Relaxed structures from a DFT study of an adlayer of atomic C on Hf/N-terminated HfN(100)

They can include metastable forms and reference structures, such as a clean host or a free molecule. Learned potentials proposed many of the starting structures, and made any amorphous part.

A slab (C8Hf40N40), relaxed in rev-vdW-DF2 with the first 40 atoms held:
88
Lattice="10.1277 0 0 0 10.1277 0 0 0 22.5" pbc="T T F"
N 0.01 0 6
Hf 5.074 0 6
N 3.048 1.013 6
Hf 8.112 1.013 6
Hf 1.023 2.026 6
N 6.087 2.026 6
Hf 4.061 3.038 6
N 9.125 3.038 6
N 2.035 4.051 6
Hf 7.099 4.051 6
Hf 0.01 5.064 6
N 5.074 5.064 6
Hf 3.048 6.077 6
N 8.112 6.077 6
N 1.023 7.089 6
Hf 6.087 7.089 6
N 4.061 8.102 6
Hf 9.125 8.102 6
Hf 2.035 9.115 6
N 7.099 9.115 6
Hf 0.01 0 8.265
N 5.074 0 8.265
Hf 3.048 1.013 8.265
N 8.112 1.013 8.265
N 1.023 2.026 8.265
Hf 6.087 2.026 8.265
N 4.061 3.038 8.265
Hf 9.125 3.038 8.265
Hf 2.035 4.051 8.265
N 7.099 4.051 8.265
N 0.01 5.064 8.265
Hf 5.074 5.064 8.265
N 3.048 6.077 8.265
Hf 8.112 6.077 8.265
Hf 1.023 7.089 8.265
N 6.087 7.089 8.265
Hf 4.061 8.102 8.265
N 9.125 8.102 8.265
N 2.035 9.115 8.265
Hf 7.099 9.115 8.265
N 8.076 6.1 10.398
N 6.079 1.993 10.452
Hf 7.075 4.037 10.52
N 4.075 8.054 10.467
Hf 9.118 8.148 10.519
Hf 5.08 10.1 10.492
N 0.023 0.052 10.589
N 3.063 1.006 10.63
Hf 8.082 1.034 10.609
Hf 1.031 2.026 10.571
Hf 4.098 3.014 10.558
N 9.132 3.061 10.645
N 5.08 5.081 10.641
Hf 3.075 6.11 10.599
N 1.01 7.078 10.648
Hf 6.135 7.074 10.589
Hf 2.048 9.11 10.558
N 7.099 9.119 10.605
N 2.031 4.076 10.658
Hf 10.052 5.113 10.732
N 4.858 9.499 12.534
N 4.13 3.01 12.598
N 6.899 3.623 12.636
N 9.202 8.421 12.584
N 2.022 9.124 12.605
N 8.08 1.015 12.673
N 9.241 5.556 12.682
N 6.475 6.894 12.716
N 1.101 2.023 12.756
N 3.105 6.133 12.787
Hf 2.124 4.014 12.931
Hf 3.192 0.987 13.003
Hf 9.051 3.175 12.967
Hf 0.842 7.123 12.976
Hf 5.168 5.036 13.053
Hf 7.047 9.06 13.1
Hf 0.048 0.157 13.163
C 0.262 4.968 13.279
Hf 3.88 7.978 13.578
C 5.16 0.182 13.671
Hf 6.152 2.096 13.919
C 8.999 8.127 13.939
C 3.993 3.155 14.031
C 7.091 4.19 13.979
C 1.911 9.13 14.04
C 8.308 1.235 14.074
C 5.868 7.127 14.101
Hf 7.869 6.218 14.247

A slab (C8Hf40N40), relaxed in rev-vdW-DF2 with the first 40 atoms held:
88
Lattice="10.1277 0 0 0 10.1277 0 0 0 22.5" pbc="T T F"
N 0.01 0 6
Hf 5.074 0 6
N 3.048 1.013 6
Hf 8.112 1.013 6
Hf 1.023 2.026 6
N 6.087 2.026 6
Hf 4.061 3.038 6
N 9.125 3.038 6
N 2.035 4.051 6
Hf 7.099 4.051 6
Hf 0.01 5.064 6
N 5.074 5.064 6
Hf 3.048 6.077 6
N 8.112 6.077 6
N 1.023 7.089 6
Hf 6.087 7.089 6
N 4.061 8.102 6
Hf 9.125 8.102 6
Hf 2.035 9.115 6
N 7.099 9.115 6
Hf 0.01 0 8.265
N 5.074 0 8.265
Hf 3.048 1.013 8.265
N 8.112 1.013 8.265
N 1.023 2.026 8.265
Hf 6.087 2.026 8.265
N 4.061 3.038 8.265
Hf 9.125 3.038 8.265
Hf 2.035 4.051 8.265
N 7.099 4.051 8.265
N 0.01 5.064 8.265
Hf 5.074 5.064 8.265
N 3.048 6.077 8.265
Hf 8.112 6.077 8.265
Hf 1.023 7.089 8.265
N 6.087 7.089 8.265
Hf 4.061 8.102 8.265
N 9.125 8.102 8.265
N 2.035 9.115 8.265
Hf 7.099 9.115 8.265
N 2.959 1.095 10.34
N 1.063 7.155 10.407
Hf 8.097 0.978 10.524
Hf 3.06 6.077 10.515
Hf 6.088 7.086 10.537
Hf 9.148 8.107 10.519
Hf 5.019 0.016 10.566
Hf 1.037 1.996 10.602
N 6.073 2.007 10.646
Hf 4.04 3.023 10.564
Hf 7.092 4.03 10.552
N 5.096 5.032 10.595
N 8.13 6.05 10.626
N 4.059 8.055 10.556
N 7.055 9.121 10.578
N 9.142 3.035 10.672
N 2.006 4.055 10.658
Hf 0.045 5.134 10.723
N 0.053 10.103 10.66
Hf 2.103 9.112 10.794
N 3.716 10.026 12.301
N 8.082 0.897 12.578
N 4.024 2.99 12.61
N 3.273 5.981 12.593
N 6.043 7.052 12.591
N 8.848 8.135 12.559
N 7.071 4.021 12.74
N 0.437 5.899 12.697
N 1.067 1.92 12.833
N 1.661 8.553 12.842
Hf 9.069 2.901 12.944
Hf 6.097 2 13.033
Hf 2.026 4.171 12.991
Hf 8.202 6.079 12.969
C 4.983 10.113 12.954
Hf 5.146 4.983 13.102
Hf 3.893 8.033 13.148
Hf 6.973 9.125 13.082
Hf 10.043 9.974 13.13
C 9.999 4.761 13.341
Hf 2.853 1.129 13.697
C 7.998 1.151 14.008
C 4.079 3.084 14.049
C 2.973 6.072 13.973
C 6.171 6.996 13.983
C 9.091 8.081 13.951
C 1.961 9.233 14.193
Hf 1.031 7.218 14.31

A slab (C10Hf40N40), relaxed in rev-vdW-DF2 with the first 40 atoms held:
90
Lattice="10.1277 0 0 0 10.1277 0 0 0 22.5" pbc="T T F"
N 0.01 0 6
Hf 5.074 0 6
N 3.048 1.013 6
Hf 8.112 1.013 6
Hf 1.023 2.026 6
N 6.087 2.026 6
Hf 4.061 3.038 6
N 9.125 3.038 6
N 2.035 4.051 6
Hf 7.099 4.051 6
Hf 0.01 5.064 6
N 5.074 5.064 6
Hf 3.048 6.077 6
N 8.112 6.077 6
N 1.023 7.089 6
Hf 6.087 7.089 6
N 4.061 8.102 6
Hf 9.125 8.102 6
Hf 2.035 9.115 6
N 7.099 9.115 6
Hf 0.01 0 8.265
N 5.074 0 8.265
Hf 3.048 1.013 8.265
N 8.112 1.013 8.265
N 1.023 2.026 8.265
Hf 6.087 2.026 8.265
N 4.061 3.038 8.265
Hf 9.125 3.038 8.265
Hf 2.035 4.051 8.265
N 7.099 4.051 8.265
N 0.01 5.064 8.265
Hf 5.074 5.064 8.265
N 3.048 6.077 8.265
Hf 8.112 6.077 8.265
Hf 1.023 7.089 8.265
N 6.087 7.089 8.265
Hf 4.061 8.102 8.265
N 9.125 8.102 8.265
N 2.035 9.115 8.265
Hf 7.099 9.115 8.265
N 0.015 0.002 10.473
N 3.054 1.014 10.473
N 6.092 2.027 10.473
N 9.131 3.039 10.473
N 2.041 4.053 10.472
N 5.08 5.065 10.473
N 8.118 6.078 10.473
N 1.028 7.091 10.473
N 4.067 8.104 10.473
N 7.105 9.116 10.473
Hf 5.081 0.002 10.715
Hf 8.12 1.015 10.716
Hf 1.03 2.028 10.715
Hf 4.068 3.04 10.716
Hf 7.106 4.053 10.715
Hf 0.017 5.066 10.716
Hf 3.056 6.079 10.715
Hf 6.094 7.091 10.716
Hf 9.133 8.104 10.716
Hf 2.043 9.117 10.716
N 8.051 0.994 12.731
N 0.962 2.007 12.73
N 4 3.018 12.731
N 7.04 4.032 12.731
N 10.077 5.045 12.731
N 2.988 6.057 12.731
N 6.026 7.069 12.731
N 9.065 8.083 12.731
N 1.974 9.095 12.731
N 5.014 10.109 12.731
Hf 2.462 0.825 13.837
Hf 5.501 1.837 13.838
Hf 8.539 2.85 13.838
Hf 1.45 3.862 13.838
Hf 4.488 4.875 13.838
Hf 7.526 5.888 13.838
Hf 0.436 6.901 13.838
Hf 3.475 7.914 13.838
Hf 6.513 8.926 13.838
Hf 9.552 9.939 13.838
C 7.543 0.833 14.138
C 0.453 1.846 14.136
C 3.491 2.859 14.138
C 6.53 3.872 14.137
C 9.568 4.885 14.137
C 2.478 5.897 14.137
C 5.517 6.91 14.138
C 8.555 7.923 14.137
C 1.466 8.936 14.137
C 4.504 9.948 14.137

A slab (C10Hf40N40), relaxed in rev-vdW-DF2 with the first 40 atoms held:
90
Lattice="10.1277 0 0 0 10.1277 0 0 0 22.5" pbc="T T F"
N 0.01 0 6
Hf 5.074 0 6
N 3.048 1.013 6
Hf 8.112 1.013 6
Hf 1.023 2.026 6
N 6.087 2.026 6
Hf 4.061 3.038 6
N 9.125 3.038 6
N 2.035 4.051 6
Hf 7.099 4.051 6
Hf 0.01 5.064 6
N 5.074 5.064 6
Hf 3.048 6.077 6
N 8.112 6.077 6
N 1.023 7.089 6
Hf 6.087 7.089 6
N 4.061 8.102 6
Hf 9.125 8.102 6
Hf 2.035 9.115 6
N 7.099 9.115 6
Hf 0.01 0 8.265
N 5.074 0 8.265
Hf 3.048 1.013 8.265
N 8.112 1.013 8.265
N 1.023 2.026 8.265
Hf 6.087 2.026 8.265
N 4.061 3.038 8.265
Hf 9.125 3.038 8.265
Hf 2.035 4.051 8.265
N 7.099 4.051 8.265
N 0.01 5.064 8.265
Hf 5.074 5.064 8.265
N 3.048 6.077 8.265
Hf 8.112 6.077 8.265
Hf 1.023 7.089 8.265
N 6.087 7.089 8.265
Hf 4.061 8.102 8.265
N 9.125 8.102 8.265
N 2.035 9.115 8.265
Hf 7.099 9.115 8.265
N 0.034 0 10.424
N 6.108 2.015 10.421
N 8.034 6.112 10.374
N 4.051 8.057 10.381
Hf 7.064 4.028 10.53
N 3.078 0.981 10.62
Hf 8.132 1.024 10.645
Hf 1.039 2.01 10.553
Hf 4.081 3.026 10.573
N 2.031 4.083 10.6
N 5.08 5.075 10.636
Hf 3.076 6.105 10.574
Hf 6.122 7.071 10.618
Hf 9.121 8.144 10.559
Hf 2.033 9.113 10.635
Hf 5.104 10.116 10.605
N 9.114 3.06 10.652
Hf 10.052 5.095 10.67
N 1.001 7.09 10.663
N 7.103 9.111 10.653
N 4.768 9.295 12.536
N 9.165 5.571 12.585
N 3.144 6.224 12.646
N 9.263 8.501 12.641
N 8.386 0.974 12.695
N 1.106 1.998 12.672
N 4.011 3.052 12.652
N 6.82 3.536 12.666
N 6.534 6.87 12.749
N 1.949 9.106 12.757
Hf 3.205 0.895 12.985
Hf 8.962 3.11 13.028
Hf 2.082 4.149 13.031
Hf 0.862 7.096 13.009
C 5.347 0.297 13.142
C 0.17 4.953 13.078
Hf 7.121 9.023 13.08
Hf 5.177 5.087 13.165
Hf 3.84 7.95 13.932
Hf 10.096 10.068 13.867
C 1.155 2.092 13.985
Hf 6.098 2.056 13.984
C 3.988 2.995 14.039
C 7.078 4.166 13.985
C 8.195 1.122 14.118
C 2.884 5.984 14.053
C 5.94 7.14 14.115
C 9.121 8.084 14.062
Hf 7.916 6.176 14.244
C 2.108 9.354 14.205
